Relaxed structures: C2/c Ta2O5(111) on R-3m BaGeF6(10-10)

1 cell of Ta2O5(111) on 1 of BaGeF6(10-10), with [1-10] along [0001]; the film is strained by +4.9% and −2.3% in the plane and −1.7% along its normal. The learned potential PET-MAD placed the film on the substrate, for up to three pairs of terminations. DFT then relaxed up to 6 Å on each side of the interface, with the rest of the substrate held and the rest of the film rigid, and the same atoms of each slab alone.

The interface (9 Ba, 54 F, 9 Ge, 60 O and 24 Ta atoms), relaxed in r2SCAN+rVV10:
156
Lattice="7.0581 0 0 0 7.2708 0 0 0 53.76" pbc="T T F"
F 4.658 -0.001 7.292
F 6.936 1.235 7.968
F 6.95 6.05 7.963
Ge 5.839 0.001 8.634
Ba 2.263 0.004 8.83
F 4.759 1.268 9.408
F 0.053 3.642 9.436
F 4.768 5.995 9.402
F 2.269 2.406 9.993
F 2.269 4.872 9.997
F 6.872 0.002 10.155
Ge 1.195 3.638 10.781
Ba 4.772 3.637 10.826
F 2.435 0.002 11.52
F 0.179 2.378 11.582
F 0.178 4.895 11.586
F 4.593 1.245 12.227
F 2.341 3.635 12.175
F 4.596 6.026 12.225
Ba 7.042 0.003 12.914
Ge 3.525 7.27 12.965
F 4.803 3.635 13.607
F 2.45 1.254 13.68
F 2.45 6.017 13.68
F 6.961 2.381 14.331
F 6.961 4.889 14.331
F 4.608 0 14.404
Ba 2.353 3.635 15.055
Ge 5.882 3.635 15.055
F 0.098 0 15.706
F 4.803 2.381 15.779
F 4.803 4.889 15.779
F 2.255 1.254 16.43
F 2.255 6.017 16.43
F 6.961 3.635 16.503
Ge 1.176 0 17.154
Ba 4.705 0 17.154
F 2.45 3.635 17.805
F 0.098 1.254 17.878
F 0.098 6.017 17.878
F 4.608 2.381 18.529
F 4.608 4.889 18.529
F 2.255 0 18.602
Ba 0 3.635 19.253
Ge 3.529 3.635 19.253
F 4.803 0 19.904
F 2.45 2.381 19.977
F 2.45 4.889 19.977
F 6.961 1.254 20.628
F 6.961 6.017 20.628
F 4.608 3.635 20.701
Ba 2.339 0.021 21.362
Ge 5.884 7.27 21.351
F 4.79 1.251 22.054
F 0.065 3.585 22.133
F 4.805 6.019 22.069
F 2.154 4.969 22.715
F 6.955 0.006 22.796
F 2.283 2.446 22.756
Ba 4.708 3.62 23.452
Ge 1.198 3.671 23.544
F 2.447 0.193 24.244
F 0.064 4.895 24.265
F 0.228 2.393 24.356
F 4.957 1.099 24.72
F 4.404 5.921 24.747
F 2.355 3.792 24.876
Ge 3.702 0.099 25.482
Ba 0.101 7.133 25.765
F 3.132 1.625 26.238
F 2.502 6.423 26.528
F 4.799 6.958 26.89
O 6.881 5.11 27.501
O 3.69 4.363 27.552
O 5.466 2.22 28.083
O 1.498 2.631 28.276
Ta 3.59 2.586 28.36
Ta 3.464 6.028 28.533
O 3.227 0.624 28.632
O 0.147 0.165 28.737
Ta 0.035 1.988 29.221
Ta 7.049 5.506 29.217
O 1.942 5.46 29.415
O 5.03 6.022 29.597
O 3.804 3.212 30.051
O 6.475 3.779 30.094
O 5.589 1.346 30.757
O 1.171 1.906 30.874
O 0.025 6.356 31.314
Ta 5.08 3.179 31.632
O 3.129 6.927 31.583
Ta 5.095 6.897 31.587
O 4.87 4.964 32.027
O 1.803 4.366 32.111
Ta 1.627 6.165 32.522
O 3.584 2.397 32.558
Ta 1.65 2.466 32.575
O 6.65 3.045 32.854
O 5.469 0.199 33.271
O 1.056 0.721 33.392
O 0.157 5.568 34.014
O 2.802 6.09 34.136
O 1.619 3.243 34.552
Ta 6.612 3.821 34.8
O 4.683 3.862 34.846
Ta 6.645 0.143 34.852
O 6.45 1.919 35.302
O 3.397 1.293 35.35
Ta 3.197 3.068 35.8
O 5.164 6.621 35.807
Ta 3.233 6.66 35.85
O 1.168 7.24 36.098
O 7.045 4.395 36.514
O 2.631 4.917 36.635
O 1.733 2.493 37.257
O 4.378 3.015 37.379
O 3.194 0.168 37.795
Ta 1.13 0.746 38.044
O 6.258 0.787 38.089
Ta 1.162 4.339 38.095
O 0.967 6.115 38.545
O 4.973 5.489 38.593
O 6.74 3.546 39.05
Ta 4.773 7.264 39.043
Ta 4.808 3.585 39.093
O 2.743 4.165 39.341
O 1.562 1.32 39.758
O 4.207 1.842 39.878
O 3.308 6.689 40.5
O 5.954 7.211 40.622
O 4.77 4.364 41.038
Ta 2.689 4.94 41.334
Ta 2.731 1.241 41.371
O 0.771 5.014 41.383
O 2.555 3.045 41.795
O 6.585 2.476 41.923
O 1.235 0.484 42.317
Ta 6.315 0.529 42.297
Ta 6.287 4.253 42.286
O 4.353 1.084 42.537
O 3.185 5.516 43.024
O 5.844 6.102 43.154
O 4.938 3.678 43.78
O 0.563 4.302 43.928
O 6.414 1.389 44.322
O 2.397 1.883 44.541
Ta 4.379 1.93 44.687
Ta 4.286 5.469 44.711
O 4.228 0.005 45.076
Ta 0.86 1.449 45.428
Ta 0.718 4.859 45.622
O 2.744 4.929 45.64
O 5.916 5.196 45.824
O 0.959 6.943 45.982
O 4.614 2.488 46.308
O 0.707 3.059 46.441

The strained slab of C2/c Ta2O5(111) alone (60 O and 24 Ta atoms), relaxed in r2SCAN+rVV10:
84
Lattice="7.0581 0 0 0 7.2708 0 0 0 32" pbc="T T F"
O 3.66 4.363 6.502
O 6.824 4.952 6.642
O 3.404 0.467 6.996
O 5.511 2.231 7.126
O 1.614 2.503 7.309
Ta 3.647 2.561 7.316
Ta 3.506 5.958 7.537
O 0.138 0.144 7.881
Ta 0.076 1.955 8.232
Ta 7.053 5.493 8.27
O 1.974 5.516 8.441
O 5.015 6.03 8.646
O 3.803 3.123 9.011
O 6.483 3.743 9.169
O 5.585 1.321 9.791
O 1.182 1.911 9.92
O 0.016 6.339 10.415
O 3.129 6.942 10.622
Ta 5.104 6.893 10.647
Ta 5.139 3.167 10.661
O 4.84 4.943 11.032
O 1.815 4.367 11.162
O 3.602 2.394 11.566
Ta 1.682 2.464 11.617
Ta 1.633 6.169 11.574
O 6.656 3.051 11.907
O 5.475 0.205 12.324
O 1.061 0.727 12.444
O 0.163 5.574 13.066
O 2.808 6.096 13.188
O 1.624 3.249 13.604
Ta 6.65 0.149 13.905
Ta 6.617 3.827 13.853
O 4.688 3.868 13.899
O 3.403 1.299 14.403
O 6.455 1.926 14.355
Ta 3.202 3.074 14.852
O 5.169 6.627 14.859
Ta 3.238 6.666 14.902
O 1.173 7.247 15.15
O 7.05 4.401 15.567
O 2.637 4.923 15.688
O 1.738 2.499 16.31
O 4.383 3.022 16.432
O 3.2 0.175 16.848
Ta 1.135 0.752 17.096
O 6.264 0.793 17.142
Ta 1.167 4.345 17.148
O 4.978 5.495 17.646
O 0.972 6.122 17.598
Ta 4.814 3.591 18.145
O 6.745 3.552 18.102
Ta 4.778 7.27 18.095
O 2.749 4.172 18.393
O 1.568 1.326 18.81
O 4.213 1.848 18.931
O 3.314 6.695 19.553
O 5.959 7.217 19.675
O 4.775 4.37 20.091
Ta 2.736 1.248 20.423
Ta 2.694 4.947 20.386
O 0.777 5.02 20.436
O 2.56 3.051 20.848
O 6.591 2.482 20.975
Ta 6.321 0.535 21.349
Ta 6.293 4.259 21.339
O 1.24 0.49 21.37
O 4.358 1.09 21.589
O 3.19 5.523 22.077
O 5.849 6.108 22.206
O 4.944 3.684 22.832
O 0.568 4.309 22.981
O 6.419 1.396 23.375
O 2.402 1.889 23.594
Ta 4.384 1.936 23.739
Ta 4.291 5.475 23.763
O 4.233 0.011 24.129
Ta 0.866 1.455 24.481
Ta 0.724 4.866 24.674
O 2.749 4.935 24.693
O 5.921 5.202 24.876
O 0.965 6.949 25.034
O 4.619 2.494 25.36
O 0.712 3.065 25.494
